Relaxed structures from a DFT study of these cases:
- a 2-atom Rh cluster on bare wurtzite ZnO(10-10)
- a single Rh adatom on bare wurtzite ZnO(10-10)
- a 3-atom Rh cluster on bare wurtzite ZnO(10-10)
- a 4-atom Rh cluster on bare wurtzite ZnO(10-10)
- a 5-atom Rh cluster on bare wurtzite ZnO(10-10)
- a 6-atom Rh cluster on bare wurtzite ZnO(10-10)

They can include metastable forms and reference structures, such as a clean host or a free molecule. Learned potentials proposed many of the starting structures, and made any amorphous part.

A slab (O64Rh4Zn64, net moment 2 μB), relaxed in r2SCAN+rVV10 with the first 64 atoms held:
132
Lattice="12.9027 0 0 0 10.3924 0 0 0 27.8" pbc="T T F"
O 1.607 1.972 2
O 4.833 1.972 2
O 8.059 1.972 2
O 11.284 1.972 2
O 1.607 7.168 2
O 4.833 7.168 2
O 8.059 7.168 2
O 11.284 7.168 2
Zn 1.607 0.163 2.344
Zn 4.833 0.163 2.344
Zn 8.059 0.163 2.344
Zn 11.284 0.163 2.344
Zn 1.607 5.359 2.344
Zn 4.833 5.359 2.344
Zn 8.059 5.359 2.344
Zn 11.284 5.359 2.344
Zn 3.22 2.578 2.815
Zn 6.446 2.578 2.815
Zn 9.671 2.578 2.815
Zn 12.897 2.578 2.815
Zn 3.22 7.774 2.815
Zn 6.446 7.774 2.815
Zn 9.671 7.774 2.815
Zn 12.897 7.774 2.815
O 3.22 4.541 2.964
O 6.446 4.541 2.964
O 9.671 4.541 2.964
O 12.897 4.541 2.964
O 3.22 9.737 2.964
O 6.446 9.737 2.964
O 9.671 9.737 2.964
O 12.897 9.737 2.964
O 3.22 1.941 4.765
O 6.446 1.941 4.765
O 9.671 1.941 4.765
O 12.897 1.941 4.765
O 3.22 7.137 4.765
O 6.446 7.137 4.765
O 9.671 7.137 4.765
O 12.897 7.137 4.765
Zn 3.22 5.179 4.878
Zn 6.446 5.179 4.878
Zn 9.671 5.179 4.878
Zn 12.897 5.179 4.878
Zn 3.22 10.376 4.878
Zn 6.446 10.376 4.878
Zn 9.671 10.376 4.878
Zn 12.897 10.376 4.878
Zn 1.607 2.556 5.675
Zn 4.833 2.556 5.675
Zn 8.059 2.556 5.675
Zn 11.284 2.556 5.675
Zn 1.607 7.752 5.675
Zn 4.833 7.752 5.675
Zn 8.059 7.752 5.675
Zn 11.284 7.752 5.675
O 1.607 4.53 5.758
O 4.833 4.53 5.758
O 8.059 4.53 5.758
O 11.284 4.53 5.758
O 1.607 9.726 5.758
O 4.833 9.726 5.758
O 8.059 9.726 5.758
O 11.284 9.726 5.758
O 1.621 1.919 7.523
O 11.271 1.92 7.53
O 4.797 1.939 7.576
O 8.045 1.929 7.557
Zn 4.848 5.139 7.648
Zn 1.638 5.164 7.632
Zn 11.266 5.167 7.623
O 1.617 7.14 7.565
O 4.839 7.123 7.561
O 8.063 7.117 7.566
O 11.282 7.138 7.561
Zn 8.055 10.349 7.64
Zn 11.294 10.349 7.643
Zn 1.591 10.353 7.642
Zn 4.819 10.361 7.644
Zn 8.075 5.137 7.657
Zn 0.005 2.635 8.363
Zn 9.678 2.591 8.418
Zn 6.449 7.779 8.44
Zn 3.167 2.577 8.512
Zn 6.423 2.554 8.453
O 12.895 4.594 8.506
Zn 9.671 7.736 8.465
Zn 12.901 7.736 8.455
Zn 3.233 7.769 8.451
O 3.231 4.542 8.551
O 6.463 4.518 8.556
O 9.696 4.548 8.599
O 3.202 9.731 8.574
O 6.438 9.738 8.563
O 9.676 9.7 8.551
O 12.892 9.693 8.583
O 0.017 1.958 10.142
O 9.595 1.918 10.282
O 6.45 7.12 10.349
Zn 0.008 0.057 10.447
O 6.415 1.927 10.38
O 3.148 1.967 10.404
Zn 0.009 5.083 10.445
O 3.224 7.12 10.364
O 9.72 7.075 10.395
O 12.883 7.112 10.393
Zn 9.581 10.366 10.439
Zn 3.242 0.024 10.476
Zn 3.215 5.119 10.51
Zn 6.476 5.152 10.499
Zn 6.435 10.353 10.526
Zn 9.79 5.077 10.584
Zn 4.777 2.747 10.989
Zn 8.027 2.768 10.971
Zn 1.613 7.872 11.006
Zn 4.842 7.933 10.978
Zn 8.081 7.877 10.982
Zn 11.295 7.943 11.008
Zn 11.267 2.437 11.105
O 1.605 4.552 11.309
O 4.86 4.565 11.311
O 8.105 4.574 11.328
O 4.809 9.743 11.335
O 8.045 9.692 11.332
O 11.232 9.78 11.345
Zn 1.482 2.643 11.411
O 11.395 4.394 11.434
O 1.621 9.718 11.37
Rh 1.151 0.683 12.953
Rh 11.65 0.723 12.992
Rh 12.453 3.164 13.121
Rh 0.068 1.698 14.865

A slab (O64Rh4Zn64, net moment 4 μB), relaxed in r2SCAN+rVV10 with the first 64 atoms held:
132
Lattice="12.9027 0 0 0 10.3924 0 0 0 27.8" pbc="T T F"
O 1.607 1.972 2
O 4.833 1.972 2
O 8.059 1.972 2
O 11.284 1.972 2
O 1.607 7.168 2
O 4.833 7.168 2
O 8.059 7.168 2
O 11.284 7.168 2
Zn 1.607 0.163 2.344
Zn 4.833 0.163 2.344
Zn 8.059 0.163 2.344
Zn 11.284 0.163 2.344
Zn 1.607 5.359 2.344
Zn 4.833 5.359 2.344
Zn 8.059 5.359 2.344
Zn 11.284 5.359 2.344
Zn 3.22 2.578 2.815
Zn 6.446 2.578 2.815
Zn 9.671 2.578 2.815
Zn 12.897 2.578 2.815
Zn 3.22 7.774 2.815
Zn 6.446 7.774 2.815
Zn 9.671 7.774 2.815
Zn 12.897 7.774 2.815
O 3.22 4.541 2.964
O 6.446 4.541 2.964
O 9.671 4.541 2.964
O 12.897 4.541 2.964
O 3.22 9.737 2.964
O 6.446 9.737 2.964
O 9.671 9.737 2.964
O 12.897 9.737 2.964
O 3.22 1.941 4.765
O 6.446 1.941 4.765
O 9.671 1.941 4.765
O 12.897 1.941 4.765
O 3.22 7.137 4.765
O 6.446 7.137 4.765
O 9.671 7.137 4.765
O 12.897 7.137 4.765
Zn 3.22 5.179 4.878
Zn 6.446 5.179 4.878
Zn 9.671 5.179 4.878
Zn 12.897 5.179 4.878
Zn 3.22 10.376 4.878
Zn 6.446 10.376 4.878
Zn 9.671 10.376 4.878
Zn 12.897 10.376 4.878
Zn 1.607 2.556 5.675
Zn 4.833 2.556 5.675
Zn 8.059 2.556 5.675
Zn 11.284 2.556 5.675
Zn 1.607 7.752 5.675
Zn 4.833 7.752 5.675
Zn 8.059 7.752 5.675
Zn 11.284 7.752 5.675
O 1.607 4.53 5.758
O 4.833 4.53 5.758
O 8.059 4.53 5.758
O 11.284 4.53 5.758
O 1.607 9.726 5.758
O 4.833 9.726 5.758
O 8.059 9.726 5.758
O 11.284 9.726 5.758
O 1.618 1.947 7.544
O 11.267 1.927 7.52
O 1.621 7.11 7.538
O 8.043 7.097 7.534
O 11.273 7.113 7.548
O 4.856 1.922 7.558
O 8.098 1.954 7.588
Zn 1.589 5.148 7.644
Zn 11.259 5.148 7.642
O 4.823 7.127 7.569
Zn 1.619 10.37 7.628
Zn 8.046 10.373 7.639
Zn 11.293 10.357 7.63
Zn 8.077 5.122 7.657
Zn 4.836 5.151 7.651
Zn 4.827 10.336 7.65
Zn 3.233 2.6 8.412
Zn 12.868 2.61 8.384
Zn 6.454 7.749 8.445
Zn 12.896 7.738 8.423
Zn 9.656 7.807 8.395
Zn 6.47 2.571 8.46
Zn 3.205 7.738 8.465
O 0.016 9.693 8.497
O 9.67 9.759 8.526
Zn 9.734 2.514 8.562
O 6.445 4.532 8.569
O 9.689 4.493 8.609
O 3.204 4.558 8.582
O 12.873 4.564 8.607
O 3.203 9.707 8.581
O 6.444 9.717 8.564
O 12.826 1.834 10.135
O 9.519 7.173 10.235
O 3.285 1.928 10.279
O 0.138 7.144 10.292
O 9.807 1.841 10.447
O 6.484 1.943 10.38
O 3.186 7.116 10.409
O 6.426 7.09 10.362
Zn 12.801 10.268 10.393
Zn 3.188 5.129 10.529
Zn 6.466 5.121 10.534
Zn 0.006 5.163 10.514
Zn 9.585 5.214 10.472
Zn 9.712 10.236 10.505
Zn 3.266 10.379 10.481
Zn 6.431 10.374 10.509
Zn 1.569 2.413 11.014
Zn 8.177 2.634 11.023
Zn 4.86 2.757 10.978
Zn 4.83 7.904 10.986
Zn 1.62 8.02 11.026
Zn 7.997 8.003 10.968
Zn 11.261 7.585 11.111
O 8.075 4.46 11.337
O 4.816 4.565 11.346
O 11.301 9.465 11.252
O 4.827 9.717 11.332
O 1.58 4.396 11.358
O 8.047 9.802 11.353
O 1.603 9.852 11.438
Zn 11.459 2.117 11.525
O 11.218 5.604 11.509
Rh 0.842 0.85 12.884
Rh 11.516 4.176 12.854
Rh 0.903 3.436 13.173
Rh 11.998 2.082 14.04

A slab (O64Rh4Zn64, net moment 4 μB), relaxed in PBEsol with the first 64 atoms held:
132
Lattice="12.9027 0 0 0 10.3924 0 0 0 27.8" pbc="T T F"
O 1.607 1.972 2
O 4.833 1.972 2
O 8.059 1.972 2
O 11.284 1.972 2
O 1.607 7.168 2
O 4.833 7.168 2
O 8.059 7.168 2
O 11.284 7.168 2
Zn 1.607 0.163 2.344
Zn 4.833 0.163 2.344
Zn 8.059 0.163 2.344
Zn 11.284 0.163 2.344
Zn 1.607 5.359 2.344
Zn 4.833 5.359 2.344
Zn 8.059 5.359 2.344
Zn 11.284 5.359 2.344
Zn 3.22 2.578 2.815
Zn 6.446 2.578 2.815
Zn 9.671 2.578 2.815
Zn 12.897 2.578 2.815
Zn 3.22 7.774 2.815
Zn 6.446 7.774 2.815
Zn 9.671 7.774 2.815
Zn 12.897 7.774 2.815
O 3.22 4.541 2.964
O 6.446 4.541 2.964
O 9.671 4.541 2.964
O 12.897 4.541 2.964
O 3.22 9.737 2.964
O 6.446 9.737 2.964
O 9.671 9.737 2.964
O 12.897 9.737 2.964
O 3.22 1.941 4.765
O 6.446 1.941 4.765
O 9.671 1.941 4.765
O 12.897 1.941 4.765
O 3.22 7.137 4.765
O 6.446 7.137 4.765
O 9.671 7.137 4.765
O 12.897 7.137 4.765
Zn 3.22 5.179 4.878
Zn 6.446 5.179 4.878
Zn 9.671 5.179 4.878
Zn 12.897 5.179 4.878
Zn 3.22 10.376 4.878
Zn 6.446 10.376 4.878
Zn 9.671 10.376 4.878
Zn 12.897 10.376 4.878
Zn 1.607 2.556 5.675
Zn 4.833 2.556 5.675
Zn 8.059 2.556 5.675
Zn 11.284 2.556 5.675
Zn 1.607 7.752 5.675
Zn 4.833 7.752 5.675
Zn 8.059 7.752 5.675
Zn 11.284 7.752 5.675
O 1.607 4.53 5.758
O 4.833 4.53 5.758
O 8.059 4.53 5.758
O 11.284 4.53 5.758
O 1.607 9.726 5.758
O 4.833 9.726 5.758
O 8.059 9.726 5.758
O 11.284 9.726 5.758
O 1.604 7.122 7.542
O 4.863 7.106 7.519
O 1.6 1.948 7.566
O 4.836 1.946 7.574
O 8.065 1.926 7.564
O 11.29 1.926 7.572
Zn 4.822 5.148 7.646
Zn 11.281 5.149 7.648
Zn 1.616 5.155 7.643
O 8.027 7.131 7.58
O 11.271 7.123 7.561
Zn 8.072 10.333 7.648
Zn 1.584 10.368 7.627
Zn 4.854 10.358 7.642
Zn 8.044 5.161 7.652
Zn 11.296 10.338 7.658
Zn 3.256 7.836 8.347
Zn 12.899 7.794 8.413
Zn 3.216 2.542 8.47
Zn 6.459 2.573 8.456
Zn 9.672 2.577 8.451
Zn 12.895 2.55 8.479
Zn 6.398 7.759 8.532
Zn 9.649 7.755 8.46
O 6.456 9.726 8.544
O 3.204 9.79 8.527
O 0.005 4.516 8.575
O 3.214 4.506 8.603
O 6.427 4.535 8.597
O 9.664 4.538 8.576
O 9.687 9.72 8.57
O 0.013 9.751 8.613
O 3.341 7.18 10.144
O 12.851 7.128 10.293
O 0.031 1.899 10.417
O 3.17 1.887 10.4
O 6.477 1.901 10.364
O 9.678 1.921 10.369
O 6.372 7.149 10.426
O 9.651 7.121 10.388
Zn 6.451 5.208 10.512
Zn 9.657 5.159 10.54
Zn 12.828 5.184 10.468
Zn 3.257 5.27 10.451
Zn 3.206 10.254 10.485
Zn 6.458 10.29 10.502
Zn 9.691 10.344 10.523
Zn 0.069 10.299 10.595
Zn 4.834 2.565 11.001
Zn 11.295 2.721 10.98
Zn 1.613 2.755 11.036
Zn 8.07 2.757 10.976
Zn 1.668 7.715 10.979
Zn 8.005 7.932 10.992
Zn 11.266 7.972 10.955
O 8.084 9.746 11.344
O 4.835 9.782 11.297
O 4.834 4.418 11.391
O 11.279 4.529 11.356
O 1.575 4.588 11.415
O 8.034 4.558 11.368
O 11.313 9.768 11.369
Zn 4.729 7.864 11.493
O 1.659 9.611 11.497
Rh 2.055 6.06 12.835
Rh 4.412 5.694 12.957
Rh 2.493 8.379 13.278
Rh 4.624 7.734 14.044

A slab (O64Rh4Zn64, net moment 4 μB), relaxed in rev-vdW-DF2 with the first 64 atoms held:
132
Lattice="12.9027 0 0 0 10.3924 0 0 0 27.8" pbc="T T F"
O 1.607 1.972 2
O 4.833 1.972 2
O 8.059 1.972 2
O 11.284 1.972 2
O 1.607 7.168 2
O 4.833 7.168 2
O 8.059 7.168 2
O 11.284 7.168 2
Zn 1.607 0.163 2.344
Zn 4.833 0.163 2.344
Zn 8.059 0.163 2.344
Zn 11.284 0.163 2.344
Zn 1.607 5.359 2.344
Zn 4.833 5.359 2.344
Zn 8.059 5.359 2.344
Zn 11.284 5.359 2.344
Zn 3.22 2.578 2.815
Zn 6.446 2.578 2.815
Zn 9.671 2.578 2.815
Zn 12.897 2.578 2.815
Zn 3.22 7.774 2.815
Zn 6.446 7.774 2.815
Zn 9.671 7.774 2.815
Zn 12.897 7.774 2.815
O 3.22 4.541 2.964
O 6.446 4.541 2.964
O 9.671 4.541 2.964
O 12.897 4.541 2.964
O 3.22 9.737 2.964
O 6.446 9.737 2.964
O 9.671 9.737 2.964
O 12.897 9.737 2.964
O 3.22 1.941 4.765
O 6.446 1.941 4.765
O 9.671 1.941 4.765
O 12.897 1.941 4.765
O 3.22 7.137 4.765
O 6.446 7.137 4.765
O 9.671 7.137 4.765
O 12.897 7.137 4.765
Zn 3.22 5.179 4.878
Zn 6.446 5.179 4.878
Zn 9.671 5.179 4.878
Zn 12.897 5.179 4.878
Zn 3.22 10.376 4.878
Zn 6.446 10.376 4.878
Zn 9.671 10.376 4.878
Zn 12.897 10.376 4.878
Zn 1.607 2.556 5.675
Zn 4.833 2.556 5.675
Zn 8.059 2.556 5.675
Zn 11.284 2.556 5.675
Zn 1.607 7.752 5.675
Zn 4.833 7.752 5.675
Zn 8.059 7.752 5.675
Zn 11.284 7.752 5.675
O 1.607 4.53 5.758
O 4.833 4.53 5.758
O 8.059 4.53 5.758
O 11.284 4.53 5.758
O 1.607 9.726 5.758
O 4.833 9.726 5.758
O 8.059 9.726 5.758
O 11.284 9.726 5.758
O 4.859 7.11 7.544
O 1.598 1.946 7.585
O 4.837 1.945 7.593
O 8.066 1.928 7.585
O 11.289 1.929 7.594
O 1.605 7.125 7.564
O 8.03 7.134 7.603
O 11.273 7.127 7.584
Zn 1.613 5.147 7.667
Zn 4.825 5.14 7.668
Zn 11.281 5.142 7.674
Zn 8.047 5.154 7.677
Zn 4.854 10.347 7.665
Zn 8.072 10.325 7.672
Zn 11.293 10.33 7.683
Zn 1.584 10.355 7.652
Zn 3.253 7.812 8.428
Zn 3.216 2.528 8.521
Zn 12.896 2.538 8.535
Zn 6.458 2.561 8.512
Zn 9.672 2.566 8.511
Zn 9.651 7.744 8.521
Zn -0.001 7.78 8.479
O 0.004 4.518 8.633
O 3.214 4.504 8.645
O 9.666 4.541 8.639
Zn 6.399 7.745 8.588
O 6.456 9.725 8.601
O 9.685 9.722 8.63
O 3.205 9.783 8.582
O 6.429 4.536 8.652
O 0.01 9.752 8.669
O 3.331 7.171 10.248
O 6.479 1.901 10.434
O 9.677 1.922 10.446
O 12.858 7.127 10.374
O 0.03 1.904 10.491
O 3.168 1.888 10.465
Zn 3.26 5.247 10.513
Zn 12.836 5.172 10.545
O 6.369 7.145 10.501
O 9.653 7.122 10.467
Zn 6.446 5.192 10.586
Zn 9.659 5.15 10.622
Zn 3.202 10.243 10.554
Zn 6.458 10.277 10.574
Zn 9.687 10.332 10.602
Zn 0.066 10.294 10.67
Zn 4.834 2.53 11.142
Zn 8.067 2.735 11.125
Zn 11.293 2.701 11.13
Zn 1.666 7.704 11.139
Zn 8.003 7.908 11.142
Zn 11.273 7.948 11.107
Zn 1.616 2.736 11.179
O 4.83 9.787 11.406
O 4.822 4.41 11.488
O 11.286 4.53 11.473
O 1.593 4.592 11.522
O 8.03 4.557 11.485
O 8.081 9.741 11.463
O 11.311 9.765 11.485
Zn 4.734 7.855 11.62
O 1.658 9.622 11.598
Rh 2.049 6.046 13.012
Rh 4.433 5.675 13.103
Rh 2.51 8.388 13.457
Rh 4.673 7.73 14.204

A slab (O64Rh4Zn64, net moment 2 μB), relaxed in PBEsol with the first 64 atoms held:
132
Lattice="12.9027 0 0 0 10.3924 0 0 0 27.8" pbc="T T F"
O 1.607 1.972 2
O 4.833 1.972 2
O 8.059 1.972 2
O 11.284 1.972 2
O 1.607 7.168 2
O 4.833 7.168 2
O 8.059 7.168 2
O 11.284 7.168 2
Zn 1.607 0.163 2.344
Zn 4.833 0.163 2.344
Zn 8.059 0.163 2.344
Zn 11.284 0.163 2.344
Zn 1.607 5.359 2.344
Zn 4.833 5.359 2.344
Zn 8.059 5.359 2.344
Zn 11.284 5.359 2.344
Zn 3.22 2.578 2.815
Zn 6.446 2.578 2.815
Zn 9.671 2.578 2.815
Zn 12.897 2.578 2.815
Zn 3.22 7.774 2.815
Zn 6.446 7.774 2.815
Zn 9.671 7.774 2.815
Zn 12.897 7.774 2.815
O 3.22 4.541 2.964
O 6.446 4.541 2.964
O 9.671 4.541 2.964
O 12.897 4.541 2.964
O 3.22 9.737 2.964
O 6.446 9.737 2.964
O 9.671 9.737 2.964
O 12.897 9.737 2.964
O 3.22 1.941 4.765
O 6.446 1.941 4.765
O 9.671 1.941 4.765
O 12.897 1.941 4.765
O 3.22 7.137 4.765
O 6.446 7.137 4.765
O 9.671 7.137 4.765
O 12.897 7.137 4.765
Zn 3.22 5.179 4.878
Zn 6.446 5.179 4.878
Zn 9.671 5.179 4.878
Zn 12.897 5.179 4.878
Zn 3.22 10.376 4.878
Zn 6.446 10.376 4.878
Zn 9.671 10.376 4.878
Zn 12.897 10.376 4.878
Zn 1.607 2.556 5.675
Zn 4.833 2.556 5.675
Zn 8.059 2.556 5.675
Zn 11.284 2.556 5.675
Zn 1.607 7.752 5.675
Zn 4.833 7.752 5.675
Zn 8.059 7.752 5.675
Zn 11.284 7.752 5.675
O 1.607 4.53 5.758
O 4.833 4.53 5.758
O 8.059 4.53 5.758
O 11.284 4.53 5.758
O 1.607 9.726 5.758
O 4.833 9.726 5.758
O 8.059 9.726 5.758
O 11.284 9.726 5.758
O 4.819 7.124 7.538
O 8.079 7.109 7.522
O 1.615 1.927 7.573
O 4.826 1.946 7.565
O 8.062 1.945 7.573
O 11.293 1.921 7.56
Zn 8.046 5.15 7.646
Zn 1.605 5.151 7.649
Zn 4.843 5.158 7.646
Zn 11.275 5.166 7.647
O 1.587 7.125 7.56
O 11.242 7.136 7.583
Zn 4.811 10.367 7.625
Zn 8.086 10.358 7.637
Zn 1.615 10.339 7.658
Zn 11.292 10.328 7.653
Zn 3.215 7.792 8.417
Zn 6.47 7.83 8.36
Zn 6.442 2.544 8.467
Zn 3.22 2.554 8.478
Zn 9.688 2.566 8.455
Zn 12.897 2.578 8.451
Zn 9.61 7.76 8.547
Zn 12.867 7.753 8.464
O 6.436 9.79 8.519
O 3.23 4.519 8.577
O 6.439 4.505 8.6
O 9.66 4.529 8.579
O 12.891 4.539 8.577
O 0.008 9.718 8.57
O 9.676 9.727 8.557
O 3.238 9.752 8.608
O 6.501 7.169 10.148
O 3.134 7.12 10.291
O 3.273 1.914 10.42
O 6.393 1.898 10.405
O 9.707 1.877 10.359
O 12.9 1.92 10.366
O 12.867 7.119 10.393
O 9.57 7.161 10.443
Zn 3.136 5.174 10.476
Zn 9.7 5.223 10.477
Zn 12.886 5.156 10.544
Zn 6.492 5.265 10.461
Zn 0.003 10.345 10.521
Zn 6.458 10.258 10.459
Zn 9.67 10.266 10.527
Zn 3.291 10.313 10.58
Zn 8.07 2.564 10.983
Zn 1.618 2.706 10.983
Zn 4.846 2.802 11.036
Zn 11.288 2.753 10.975
Zn 4.829 7.643 11.027
Zn 11.215 7.924 10.996
Zn 1.565 7.986 10.968
O 8.094 4.415 11.335
O 8.051 9.753 11.342
O 1.594 4.514 11.366
O 4.8 4.635 11.425
O 11.258 4.555 11.365
O 4.893 9.627 11.445
O 11.31 9.738 11.35
O 1.637 9.785 11.362
Zn 7.86 7.851 11.579
Rh 7.79 5.724 12.898
Rh 5.42 6.031 12.934
Rh 5.773 8.546 13.088
Rh 6.952 7.2 14.537

A slab (O64Rh4Zn64), relaxed in rev-vdW-DF2 with the first 64 atoms held:
132
Lattice="12.9027 0 0 0 10.3924 0 0 0 27.8" pbc="T T F"
O 1.607 1.972 2
O 4.833 1.972 2
O 8.059 1.972 2
O 11.284 1.972 2
O 1.607 7.168 2
O 4.833 7.168 2
O 8.059 7.168 2
O 11.284 7.168 2
Zn 1.607 0.163 2.344
Zn 4.833 0.163 2.344
Zn 8.059 0.163 2.344
Zn 11.284 0.163 2.344
Zn 1.607 5.359 2.344
Zn 4.833 5.359 2.344
Zn 8.059 5.359 2.344
Zn 11.284 5.359 2.344
Zn 3.22 2.578 2.815
Zn 6.446 2.578 2.815
Zn 9.671 2.578 2.815
Zn 12.897 2.578 2.815
Zn 3.22 7.774 2.815
Zn 6.446 7.774 2.815
Zn 9.671 7.774 2.815
Zn 12.897 7.774 2.815
O 3.22 4.541 2.964
O 6.446 4.541 2.964
O 9.671 4.541 2.964
O 12.897 4.541 2.964
O 3.22 9.737 2.964
O 6.446 9.737 2.964
O 9.671 9.737 2.964
O 12.897 9.737 2.964
O 3.22 1.941 4.765
O 6.446 1.941 4.765
O 9.671 1.941 4.765
O 12.897 1.941 4.765
O 3.22 7.137 4.765
O 6.446 7.137 4.765
O 9.671 7.137 4.765
O 12.897 7.137 4.765
Zn 3.22 5.179 4.878
Zn 6.446 5.179 4.878
Zn 9.671 5.179 4.878
Zn 12.897 5.179 4.878
Zn 3.22 10.376 4.878
Zn 6.446 10.376 4.878
Zn 9.671 10.376 4.878
Zn 12.897 10.376 4.878
Zn 1.607 2.556 5.675
Zn 4.833 2.556 5.675
Zn 8.059 2.556 5.675
Zn 11.284 2.556 5.675
Zn 1.607 7.752 5.675
Zn 4.833 7.752 5.675
Zn 8.059 7.752 5.675
Zn 11.284 7.752 5.675
O 1.607 4.53 5.758
O 4.833 4.53 5.758
O 8.059 4.53 5.758
O 11.284 4.53 5.758
O 1.607 9.726 5.758
O 4.833 9.726 5.758
O 8.059 9.726 5.758
O 11.284 9.726 5.758
O 1.602 1.93 7.585
O 4.825 1.943 7.587
O 8.066 1.943 7.587
O 11.289 1.929 7.585
O 1.626 7.139 7.602
O 4.829 7.125 7.564
O 8.063 7.125 7.564
O 11.266 7.139 7.602
Zn 1.605 5.158 7.667
Zn 4.842 5.153 7.664
Zn 8.049 5.153 7.664
Zn 11.287 5.157 7.667
Zn 1.604 10.327 7.675
Zn 4.813 10.344 7.659
Zn 8.078 10.344 7.659
Zn 11.286 10.327 7.676
Zn 3.21 2.549 8.514
Zn 6.446 2.529 8.511
Zn 9.681 2.548 8.514
Zn 12.897 2.572 8.508
Zn 12.897 7.748 8.519
Zn 6.445 7.802 8.491
O 3.227 4.529 8.622
O 6.446 4.505 8.64
O 9.665 4.527 8.622
O 12.897 4.547 8.638
Zn 3.261 7.764 8.56
Zn 9.631 7.764 8.559
O 3.219 9.741 8.626
O 9.672 9.741 8.627
O 12.897 9.725 8.625
O 6.446 9.779 8.573
O 6.445 7.163 10.309
O 12.897 1.927 10.44
O 3.215 1.904 10.451
O 6.446 1.9 10.462
O 9.676 1.903 10.452
Zn 3.151 5.193 10.526
Zn 6.444 5.241 10.511
Zn 9.741 5.191 10.526
O 3.258 7.146 10.476
O 9.635 7.144 10.474
O 12.898 7.127 10.466
Zn 6.445 10.238 10.547
Zn 12.897 5.156 10.624
Zn 3.256 10.282 10.614
Zn 9.633 10.282 10.615
Zn 12.896 10.338 10.594
Zn 4.829 2.645 11.13
Zn 8.062 2.646 11.129
Zn 1.606 2.718 11.126
Zn 11.285 2.718 11.126
Zn 1.63 7.937 11.124
Zn 11.263 7.936 11.124
O 1.616 4.543 11.483
O 4.786 4.514 11.454
O 8.104 4.515 11.451
O 11.276 4.543 11.484
Zn 4.902 7.773 11.51
Zn 7.992 7.77 11.503
O 4.858 9.701 11.466
O 8.031 9.699 11.469
O 1.607 9.764 11.464
O 11.282 9.763 11.464
Rh 5.244 5.732 13.099
Rh 7.651 5.733 13.098
Rh 6.454 7.902 13.604
Rh 6.452 6.171 15.189

A slab (O64Rh5Zn64, net moment 3 μB), relaxed in r2SCAN+rVV10 with the first 64 atoms held:
133
Lattice="12.9027 0 0 0 10.3924 0 0 0 27.8" pbc="T T F"
O 1.607 1.972 2
O 4.833 1.972 2
O 8.059 1.972 2
O 11.284 1.972 2
O 1.607 7.168 2
O 4.833 7.168 2
O 8.059 7.168 2
O 11.284 7.168 2
Zn 1.607 0.163 2.344
Zn 4.833 0.163 2.344
Zn 8.059 0.163 2.344
Zn 11.284 0.163 2.344
Zn 1.607 5.359 2.344
Zn 4.833 5.359 2.344
Zn 8.059 5.359 2.344
Zn 11.284 5.359 2.344
Zn 3.22 2.578 2.815
Zn 6.446 2.578 2.815
Zn 9.671 2.578 2.815
Zn 12.897 2.578 2.815
Zn 3.22 7.774 2.815
Zn 6.446 7.774 2.815
Zn 9.671 7.774 2.815
Zn 12.897 7.774 2.815
O 3.22 4.541 2.964
O 6.446 4.541 2.964
O 9.671 4.541 2.964
O 12.897 4.541 2.964
O 3.22 9.737 2.964
O 6.446 9.737 2.964
O 9.671 9.737 2.964
O 12.897 9.737 2.964
O 3.22 1.941 4.765
O 6.446 1.941 4.765
O 9.671 1.941 4.765
O 12.897 1.941 4.765
O 3.22 7.137 4.765
O 6.446 7.137 4.765
O 9.671 7.137 4.765
O 12.897 7.137 4.765
Zn 3.22 5.179 4.878
Zn 6.446 5.179 4.878
Zn 9.671 5.179 4.878
Zn 12.897 5.179 4.878
Zn 3.22 10.376 4.878
Zn 6.446 10.376 4.878
Zn 9.671 10.376 4.878
Zn 12.897 10.376 4.878
Zn 1.607 2.556 5.675
Zn 4.833 2.556 5.675
Zn 8.059 2.556 5.675
Zn 11.284 2.556 5.675
Zn 1.607 7.752 5.675
Zn 4.833 7.752 5.675
Zn 8.059 7.752 5.675
Zn 11.284 7.752 5.675
O 1.607 4.53 5.758
O 4.833 4.53 5.758
O 8.059 4.53 5.758
O 11.284 4.53 5.758
O 1.607 9.726 5.758
O 4.833 9.726 5.758
O 8.059 9.726 5.758
O 11.284 9.726 5.758
O 8.04 1.923 7.529
O 11.302 1.923 7.529
O 1.587 1.942 7.579
O 4.853 1.942 7.579
Zn 8.01 5.172 7.611
Zn 11.332 5.172 7.611
O 1.607 7.12 7.564
O 4.833 7.12 7.564
O 8.043 7.145 7.562
O 11.3 7.145 7.562
Zn 1.602 10.36 7.645
Zn 4.838 10.36 7.646
Zn 8.055 10.358 7.634
Zn 11.287 10.358 7.634
Zn 1.604 5.136 7.657
Zn 4.836 5.136 7.657
Zn 9.671 2.598 8.391
O 9.671 4.562 8.408
Zn 3.22 7.771 8.445
Zn 9.671 7.77 8.417
Zn 3.22 2.562 8.454
Zn 6.488 2.579 8.501
Zn 12.855 2.579 8.501
Zn 0.007 7.762 8.466
Zn 6.433 7.762 8.466
O 3.22 4.526 8.565
O 6.454 4.545 8.59
O 12.889 4.545 8.59
O 3.22 9.733 8.56
O 6.455 9.726 8.577
O 9.671 9.719 8.554
O 12.888 9.726 8.577
O 9.671 1.975 10.188
Zn 9.672 5.109 10.269
O 9.672 7.11 10.322
Zn 9.671 0.063 10.406
O 3.22 1.93 10.381
O 6.495 1.967 10.394
O 12.847 1.967 10.394
O 3.22 7.122 10.362
O 6.443 7.084 10.377
O 12.9 7.085 10.377
Zn 0.013 0.016 10.478
Zn 6.427 0.016 10.478
Zn 3.22 5.148 10.516
Zn 3.22 10.356 10.518
Zn 6.5 5.089 10.561
Zn 12.843 5.09 10.561
Zn 1.586 2.732 10.992
Zn 4.854 2.732 10.993
Zn 8.062 7.823 11.015
Zn 11.281 7.824 11.015
Zn 1.603 7.927 10.982
Zn 4.837 7.927 10.982
O 1.597 4.55 11.332
O 4.843 4.55 11.331
O 8.172 4.552 11.343
O 11.171 4.553 11.343
O 1.59 9.741 11.322
O 4.85 9.742 11.322
O 8.055 9.669 11.335
O 11.288 9.67 11.335
Zn 8.148 2.535 11.409
Zn 11.195 2.535 11.409
Rh 8.489 0.557 12.929
Rh 10.853 0.557 12.93
Rh 9.671 3.893 12.902
Rh 8.469 2.4 14.382
Rh 10.872 2.4 14.383
